Relaxed structures: amorphous Zn54Si30Ga16 oxide

A learned potential made each cell by melting and quenching, and DFT then relaxed it at 0 K.

A cell of the glass, with its volume free (Ga6O58Si13Zn23), relaxed in r2SCAN+rVV10:
100
Lattice="10.6791 0 0 0 10.6791 0 0 0 10.6791" pbc="T T T"
O 1.216 6.749 0.029
Zn 4.056 4.858 0.183
Zn 1.147 8.848 0.218
O 9.91 4.888 0.318
O 4.109 6.804 0.323
Ga 7.626 0.663 0.4
Si 10.389 6.433 0.521
O 8.957 1.82 0.779
Zn 4.271 0.22 0.909
Zn 0.014 1.1 0.94
O 5.992 1.365 0.997
Si 6.908 8.378 0.953
O 5.373 9.003 1.038
O 2.88 9.143 1.066
O 2.014 3.529 1.163
O 7.916 9.644 1.224
Si 4.031 8.041 1.344
O 4.517 3.636 1.492
Zn 9.019 3.53 1.642
O 0.316 10.017 1.647
O 7.076 3.733 1.722
Si 5.79 2.783 1.854
O 7.096 7.178 1.948
O 10.251 6.916 2.085
O 0.345 2.458 2.652
Si 1.646 3.542 2.729
Zn 7.068 5.44 2.672
Zn 9.353 9.652 2.711
O 3.83 0.253 2.816
O 4.132 7.47 2.857
Zn 1.927 10.166 2.949
O 8.99 4.853 3.106
O 1.004 4.986 3.077
Si 10.285 5.783 3.284
O 5.529 2.256 3.44
O 9.164 0.982 3.67
O 2.72 3.1 3.795
Si 4.933 0.765 3.872
O 6.301 10.503 3.934
Si 10.567 1.714 4.083
O 2.149 8.715 4.135
O 5.933 5.002 4.302
Si 3.462 7.853 4.29
O 1.064 0.644 4.372
O 8.541 9.239 4.435
Zn 4.332 3.786 4.538
O 10.365 6.51 4.727
Ga 6.548 8.773 4.923
Ga 7.954 0.359 4.981
O 2.913 6.542 5.126
O 7.349 7.081 5.128
O 10.442 2.842 5.205
O 4.689 8.428 5.258
O 4.303 0.873 5.359
Si 6.883 5.551 5.508
Zn 2.365 0.93 5.768
Ga 1.169 6.759 5.801
Zn 9.137 7.829 5.759
O 8.171 4.708 5.935
O 8.048 1.619 6.348
Ga 9.066 3.192 6.439
O 3.598 4.04 6.373
O 6.976 9.941 6.37
O 0.259 8.234 6.505
Zn 3.962 5.876 6.695
O 2.188 9.923 6.849
Zn 5.42 0.32 6.897
O 5.98 5.675 6.87
Zn 1.663 3.8 7.066
Zn 3.772 8.847 7.157
O 1.333 5.722 7.309
O 2.169 1.88 7.476
Si 0.807 9.397 7.513
O 10.343 10.567 7.642
O 10.422 3.368 7.76
O 8.566 8.153 7.839
Zn 8.409 10.067 7.825
O 5.195 1.967 8.01
O 3.664 7.161 8.088
Zn 0.377 1.57 8.235
Zn 4.24 3.575 8.155
Zn 7.046 1.749 8.294
Ga 6.824 4.832 8.33
O 7.911 3.389 8.422
O 4.628 9.997 8.378
Zn 3.513 0.862 8.587
O 8.25 5.823 8.92
Zn 1.83 6.795 8.858
O 1.169 8.76 8.963
Si 8.349 7.388 9.217
O 7.639 0.277 9.311
Zn 9.553 4.167 9.266
O 5.297 5.01 9.297
Zn 5.115 7.077 9.335
O 2.797 3.867 9.486
O 6.929 7.874 9.999
O 0.757 2.059 10.11
O 9.468 7.543 10.384
O 3.206 1.385 10.478
Si 2.224 2.696 10.47

A cell of the glass, with its volume free (Ga8O59Si12Zn23), relaxed in r2SCAN+rVV10:
102
Lattice="10.8241 0 0 0 10.8241 0 0 0 10.8241" pbc="T T T"
Si 10.032 8.195 0.305
Zn 8.656 5.37 0.435
O 0.785 8.151 0.678
O 5.843 8.319 0.726
O 3.088 9.156 0.729
O 3.577 2.942 1.038
Si 3.067 4.471 0.964
O 1.477 4.745 1.04
O 8.122 10.705 1.076
O 5.503 0.868 1.215
O 10.466 2.983 1.188
Ga 9.116 1.558 1.266
Zn 4.713 9.961 1.384
O 7.253 6.089 1.601
Si 1.966 8.51 1.713
O 9.31 8.303 1.754
O 7.575 2.434 1.907
Si 6.323 7.337 1.944
Si 0.228 4.263 1.996
O 9.906 5.384 2.041
Si 6.486 1.367 2.433
O 3.69 4.904 2.446
O 2.429 7.141 2.442
Ga 8.313 9.662 2.604
O 10.094 0.957 2.727
Zn 8.898 6.737 2.946
O 5.005 7.057 2.904
O 2.439 1.167 3.05
O 1.647 9.526 2.964
Zn 3.766 2.729 3.126
O 7.087 8.264 3.069
Si 3.565 6.327 3.238
O 4.257 9.9 3.334
O 7.068 0.129 3.371
O 0.744 3.712 3.426
Ga 0.732 1.862 3.48
O 5.53 1.959 3.673
Si 2.773 10.489 3.672
O 9.282 9.63 4.255
Zn 5.518 8.459 4.4
Zn 9.291 0.747 4.492
O 9.599 7.101 4.699
O 3.427 6.213 4.809
O 3.246 3.116 5.011
Ga 6.099 0.615 5.07
O 0.22 1.338 5.178
O 2.692 10.732 5.298
O 8.166 4.909 5.376
Si 9.752 8.576 5.4
O 7.81 1.229 5.66
Zn 10.092 5.552 5.662
Zn 4.01 4.708 5.781
O 6.325 6.999 5.802
O 5.833 9.748 5.772
Zn 7.595 3.1 5.902
O 0.436 8.717 5.949
Ga 3.306 1.58 5.973
Si 6.995 5.63 6.317
O 5.932 4.329 6.392
O 5.083 1.427 6.538
Zn 1.064 10.484 6.578
O 8.744 8.902 6.698
Zn 10.651 2.3 6.809
O 0.089 4.203 6.787
Zn 6.769 8.556 6.925
Zn 8.516 0.061 7.191
O 2.101 1.566 7.381
O 10.316 0.557 7.59
O 8.672 3.08 7.561
O 10.18 6.498 7.613
Zn 0.887 7.753 7.749
O 7.652 5.843 7.806
Zn 1.545 4.704 7.872
O 3.716 4.723 7.874
Zn 5.261 3.492 8.128
Ga 9.283 4.848 8.085
Zn 5.347 0.476 8.231
O 1.483 9.447 8.351
Zn 8.776 7.562 8.538
O 7.299 0.651 8.622
O 2.044 6.415 8.66
O 4.713 7.024 8.856
O 7.17 8.664 8.88
Si 2.406 1.895 8.968
Si 3.559 5.939 9.016
O 4.035 2.007 9.071
Ga 8.02 2.41 9.199
O 1.574 3.286 9.25
Zn 0.127 10.734 9.303
O 4.674 9.972 9.423
O 6.385 3.145 9.638
Ga 5.545 8.378 9.698
Zn 2.753 9.785 9.711
O 9.176 4.198 9.817
O 1.788 0.78 9.961
Zn 7.971 10.277 10.047
Zn 10.751 3.008 10.135
O 9.78 9.408 10.058
O 9.377 1.518 10.176
O 9.416 6.932 10.331
O 3.675 5.291 10.525
Zn 5.067 2.292 10.787

A cell of the glass, with its volume free (Ga6O57Si13Zn22), relaxed in r2SCAN+rVV10:
98
Lattice="10.6022 0 0 0 10.6022 0 0 0 10.6022" pbc="T T T"
Zn 3.259 0.045 0.306
O 3.047 4.63 0.32
O 7.663 9.8 0.253
O 3.945 1.973 0.608
O 4.856 6.584 0.713
Si 6.202 10.009 0.901
Si 1.777 7.958 1.005
O 10.003 0.858 1.141
Zn 4.889 4.617 1.101
O 0.627 9.087 1.085
Zn 1.246 4.851 1.305
O 9.189 6.786 1.272
O 3.247 8.632 1.426
O 7.616 4.706 1.465
O 6.194 0.892 1.608
Zn 9.273 2.576 1.643
O 1.984 0.545 1.724
Si 4.602 7.745 1.799
Si 0.501 10.524 1.847
O 5.812 8.817 1.916
O 1.455 6.738 2.003
Zn 2.472 2.263 2.243
Si 8.842 5.516 2.204
O 10.048 4.405 2.38
O 5.22 3.678 2.758
Ga 5.233 1.822 2.876
O 2.165 3.951 2.97
O 4.346 7.095 3.274
O 8.078 2.549 3.365
O 0.228 10.295 3.42
O 8.138 5.891 3.601
Zn 6.979 4.214 3.727
Zn 0.813 7.237 3.749
O 3.687 1.377 3.812
O 8.29 10.517 4.058
Zn 0.55 4.142 4.198
Zn 3.978 4.374 4.207
O 9.645 8.146 4.222
O 2.261 8.359 4.388
Si 9.665 9.743 4.404
O 6.1 1.317 4.491
Si 7.73 1.388 4.459
Si 3.826 7.962 4.575
O 0.289 2.348 4.858
O 4.724 9.241 4.874
Zn 2.18 2.056 4.982
O 0.21 5.862 4.992
O 5.738 4.711 5.141
Ga 8.998 6.469 5.191
Ga 4.487 0.385 5.367
O 2.851 3.784 5.613
O 3.922 6.861 5.778
Zn 1.572 9.506 5.785
O 10.217 10.248 5.894
O 8.22 1.72 5.998
O 2.628 0.471 6.08
O 8.156 5.052 6.102
Ga 10.069 1.583 6.321
Si 6.615 4.869 6.514
O 9.2 7.383 6.8
O 5.196 0.64 7.043
Zn 0.452 6.439 7.019
O 6.132 6.387 7.223
O 1.206 8.259 7.229
Zn 6.626 1.902 7.344
Ga 2.652 4.258 7.341
Si 4.534 6.833 7.272
O 6.376 3.731 7.586
Zn 2.289 1.211 7.832
O 0.956 4.79 7.753
Zn 10.027 8.924 7.794
O 0.328 1.95 7.877
O 3.723 5.658 8.054
O 4.257 8.195 8.102
Zn 7.8 7.254 8.158
O 7.21 9.129 8.342
Zn 5.356 9.798 8.269
O 3.224 2.82 8.367
Zn 2.357 8.77 8.662
O 9.464 10.44 8.881
O 7.068 1.061 9.104
Zn 0.003 3.726 9.135
Si 7.914 10.264 9.299
O 2.085 10.571 9.325
O 9.535 7.713 9.355
O 8.07 5.658 9.682
Zn 0.2 0.979 9.772
Zn 3.446 6.206 9.902
Ga 2.81 2.989 10.133
O 2.022 7.486 10.082
Zn 5.772 1.868 10.327
O 8.783 3.153 10.326
O 6.07 3.787 10.328
O 0.054 5.348 10.322
Si 9.486 6.446 10.286
O 5.064 10.101 10.309
O 1.048 2.673 10.495
Si 7.61 4.257 10.453

A cell of the glass, with its volume free (Ga6O58Si13Zn23), relaxed in r2SCAN+rVV10:
100
Lattice="10.6643 0 0 0 10.6643 0 0 0 10.6643" pbc="T T T"
O 8.823 4.527 0.01
Si 0.161 1.505 0.053
Ga 7.015 4.531 0.151
O 7.491 10.593 0.201
Zn 0.841 9.372 0.33
O 3.933 10.096 0.306
O 0.504 3.027 0.501
Zn 4.558 3.306 0.513
O 4.813 7.668 0.801
Si 6.374 7.203 0.895
O 9.986 0.598 1.083
Zn 2.008 4.428 1.135
O 5.481 1.524 1.218
O 6.495 5.691 1.502
Zn 10.135 6.743 1.455
Ga 8.626 10.175 1.732
Zn 9.702 4.075 1.799
O 7.194 8.161 1.942
O 9.957 8.729 1.992
O 3.576 3.788 2.098
O 0.651 5.275 2.153
O 1.756 9.335 2.197
Zn 3.321 10.453 2.227
O 2.489 1.475 2.873
O 9.012 6.007 2.877
Zn 6.136 0.913 3
O 9.294 2.841 3.116
Si 0.506 9.009 3.161
O 7.835 0.07 3.289
Si 3.434 2.733 3.343
Ga 7.653 7.058 3.412
O 4.784 10.131 3.484
O 4.864 2.19 3.927
Zn 0.116 5.781 4
O 0.019 10.293 4.022
O 0.712 7.734 4.132
Zn 1.152 1.194 4.32
Zn 4.825 8.455 4.296
O 5.997 6.907 4.368
O 2.554 3.363 4.589
Si 9.289 2.993 4.682
O 8.32 8.061 4.839
Zn 8.923 10.188 4.812
O 3.929 5.507 4.878
Zn 4.423 0.643 5.087
O 6.359 4.467 5.171
O 9.471 4.573 5.188
O 10.422 2.081 5.42
O 7.876 2.428 5.361
Si 5.423 5.779 5.415
O 2.589 0.559 5.586
Si 2.726 4.652 5.59
O 1.387 5.55 5.551
Zn 1.927 7.501 5.73
O 3.659 8.287 5.763
Si 6.96 3.426 6.237
Si 8.154 8.118 6.459
O 5.486 0.126 6.628
O 9.12 9.431 6.699
Ga 9.38 5.12 6.942
O 5.488 5.938 7.033
Si 2.116 0.658 7.12
O 5.79 2.637 7.116
O 3.223 4.355 7.103
O 6.721 8.383 7.088
O 0.624 0.044 7.218
O 8.883 6.871 7.324
Zn 4.398 9.196 7.253
Zn 10.547 2.106 7.38
O 7.791 4.153 7.449
O 1.142 7.693 7.537
O 1.817 2.16 7.601
Si 6.175 1.096 7.706
Ga 0.022 9.09 7.71
O 7.773 1.108 7.898
O 10.334 4.063 8.083
Zn 4.878 4.358 8.105
O 3.153 10.588 8.131
Zn 6.008 7.175 8.415
Zn 2.315 3.61 8.698
Zn 8.551 3.039 9.004
O 4.522 8.293 8.968
Zn 8.711 0.016 9.173
O 5.593 0.854 9.238
Zn 1.586 6.824 9.204
O 9.939 1.624 9.307
O 9.89 9.189 9.423
Zn 8.917 7.433 9.481
Ga 3.239 0.732 9.813
O 3.463 2.511 9.857
O 5.423 4.581 9.895
Zn -0.001 4.705 9.917
O 2.01 5.054 9.9
O 7.09 7.195 10.054
O 10.464 6.672 10.23
O 1.446 0.535 10.391
O 7.229 2.591 10.395
O 2.305 8.154 10.404
Si 3.879 8.531 10.434
Si 6.45 1.181 10.638

A cell of the glass, with its volume free (Ga8O59Si12Zn23), relaxed in r2SCAN+rVV10:
102
Lattice="10.8629 0 0 0 10.8629 0 0 0 10.8629" pbc="T T T"
Si 5.485 8.408 0.123
Zn 6.694 2.703 0.234
O 0.02 4.951 0.294
O 6.681 7.333 0.279
O 2.231 1.366 0.384
Zn 0.747 2.677 0.381
O 2.743 9.695 0.398
O 5.033 3.479 0.605
O 8.261 3.655 0.743
Zn 2.361 5.218 0.668
O 1.762 7.109 0.682
O 9.008 6.767 1.076
Zn 9.937 0.01 1.538
O 10.151 2.051 1.672
O 5.217 8.81 1.671
Ga 2.294 0.143 1.809
O 1.845 3.674 1.766
Ga 10.308 5.769 1.888
Si 4.865 4.32 2.014
O 3.784 5.518 1.99
Zn 7.311 6.581 2.001
Si 8.982 3.075 2.128
O 0.765 10.103 2.365
O 6.289 4.889 2.474
O 6.339 0.141 2.571
O 7.732 2.298 2.821
Si 5.175 9.891 2.849
O 9.508 4.384 2.932
O 3.715 10.549 2.983
Si 2.478 3.075 3.104
O 4.217 3.181 3.088
O 2.068 1.529 3.242
O 0.562 6.27 3.25
Zn 1.174 8.226 3.211
O 8.912 0.007 3.311
Si 7.525 0.814 3.481
Zn 2.796 5.858 3.761
O 7.389 6.97 3.878
O 2.906 7.775 3.964
Zn 10.722 10.758 4.083
O 5.508 9.193 4.292
O 2.037 4.002 4.372
Zn 6.201 5.536 4.361
O 10.607 8.817 4.373
Zn 2.743 0.348 4.747
Zn 10.375 5.291 4.668
Zn 5.417 2.55 4.826
O 6.916 1.01 4.979
Ga 7.058 8.362 4.985
O 4.417 5.539 5.118
O 6.752 3.854 5.183
Ga 3.958 8.31 5.39
O 0.884 0.656 5.489
O 3.93 1.763 5.711
Si 9.982 8.393 5.776
O 9.455 4.111 5.916
O 8.478 9.015 5.9
Zn 2.337 2.906 5.989
O 10.109 6.787 6.002
O 3.386 9.903 6.095
Si 7.863 4.118 6.337
O 5.842 7.729 6.273
Zn 4.646 0.268 6.748
Si 3.962 5.687 6.679
O 3.125 7.106 6.692
Zn 7.706 1.006 6.774
O 7.571 5.706 6.766
O 0.097 9.005 6.974
Ga 0.33 0.062 7.109
O 3.077 4.434 7.128
O 1.015 2.853 7.376
O 9.477 0.767 7.521
Zn 9.977 2.753 7.454
O 7.83 2.943 7.452
Si 6.45 6.731 7.458
Zn 1.463 7.599 7.509
O 6.211 0.154 7.773
O 5.175 5.769 7.77
Zn 9.603 6.218 7.777
Ga 1.674 4.263 8.347
O 0.709 5.836 8.294
O 7.139 7.58 8.589
O 1.012 0.039 8.773
O 8.572 5.398 9.249
O 9.829 7.735 9.342
O 1.746 8.307 9.307
Si 5.893 0.303 9.375
O 4.4 1.005 9.473
Zn 9.133 0.991 9.547
Zn 10.769 9.428 9.523
O 10.184 2.677 9.615
Zn 2.602 0.129 9.714
O 7.08 1.236 10.005
O 2.397 3.979 9.993
Zn 0.38 6.647 10.101
Ga 8.229 7.107 10.086
O 5.841 9.732 10.126
Ga 9.413 4.192 10.246
O 4.152 7.683 10.39
Zn 3.62 2.578 10.471
Si 2.627 8.195 10.669
O 9.566 10.395 10.654

A cell of the glass, with its volume free (Ga6O58Si13Zn23), relaxed in r2SCAN+rVV10:
100
Lattice="10.7961 0 0 0 10.7961 0 0 0 10.7961" pbc="T T T"
O 10.712 2.523 0.132
Zn 7.493 3.907 0.12
O 8.96 5.195 0.122
Si 2.142 5.854 0.202
Si 0.698 8.416 0.225
Si 9.509 1.49 0.474
O 7.978 2.076 0.481
Zn 10.689 4.313 0.704
O 1.667 7.253 0.825
O 2.318 0.856 1.172
O 2.105 4.62 1.254
O 8.261 9.651 1.329
O 0.78 9.579 1.367
Si 4.646 9.641 1.388
O 5.05 0.433 1.465
Si 7.316 8.287 1.502
Ga 3.96 1.999 1.606
O 6.959 4.908 1.846
Zn 6.792 1.282 1.933
Ga 8.652 5.791 1.889
O 9.766 0.921 1.995
O 5.845 8.754 2.014
Si 1.971 10.357 2.122
O 5.626 2.814 2.275
O 3.305 9.43 2.281
O 10.113 4.878 2.525
O 8.058 7.344 2.555
Si 8.979 10.425 2.629
O 3.15 2.73 3.104
Si 6.438 3.976 3.076
Ga 2.057 4.303 3.056
O 7.631 0.243 3.303
O 9.91 9.469 3.442
O 1.692 0.034 3.676
O 2.686 5.859 3.675
O 7.733 3.292 3.82
Zn 9.641 3.645 3.93
O 0.862 3.188 4.095
Ga 2.038 1.748 4.2
O 5.666 4.699 4.327
O 1.234 8.077 4.548
Si 1.967 6.655 4.905
Zn 7.419 0.469 5.192
Ga 10.276 9.029 5.154
Zn 2.334 9.492 5.222
O 6.003 1.665 5.425
Zn 4.979 6.152 5.351
O 0.867 5.668 5.527
Zn 6.662 3.417 5.617
O 9.317 7.587 5.81
O 5.952 7.799 5.847
O 9.011 10.429 5.774
O 9.694 3.864 5.857
O 3.269 7 5.863
O 4.072 9.928 5.854
O 2.568 1.687 5.952
Zn 0.904 3.75 6.078
Zn 9.768 5.805 6.123
Zn 4.402 1.135 6.195
O 0.788 9.794 6.524
Si 5.121 8.945 6.613
Zn 7.831 8.114 6.857
O 6.436 9.918 7.016
Zn 1.364 0.849 7.225
O 7.368 4.196 7.216
Zn 8.98 2.94 7.386
O 5.032 5.468 7.401
Ga 9.416 0.087 7.511
O 10.449 1.607 7.625
O 1.518 4.136 7.825
O 7.856 1.194 7.863
Zn 3.448 6.585 7.865
Zn 0.375 8.471 7.993
O 5.151 1.053 8.138
Si 6.501 5.282 8.082
O 9.968 5.614 8.148
O 1.506 6.852 8.059
O 4.464 8.468 8.081
Si 6.572 0.276 8.246
O 9.278 9.137 8.199
O 7.283 6.729 8.263
Si 0.767 5.428 8.414
O 2.38 0.606 8.903
Zn 3.127 9.562 9.241
Zn 3.871 1.676 9.341
O 6.311 4.606 9.574
Zn 8.861 6.604 9.581
Zn 5.88 8.399 9.615
O 6.854 10.182 9.555
O 1.319 9.072 9.659
O 0.895 5.334 10.059
O 3.481 6.014 10.095
Zn 8.753 9.489 10.099
O 9.874 0.315 10.203
Zn 1.058 0.939 10.293
Zn 4.574 4.526 10.287
O 10.006 7.918 10.665
O 4.367 9.18 10.66
O 4.041 2.814 10.755
O 7.228 7.684 10.79
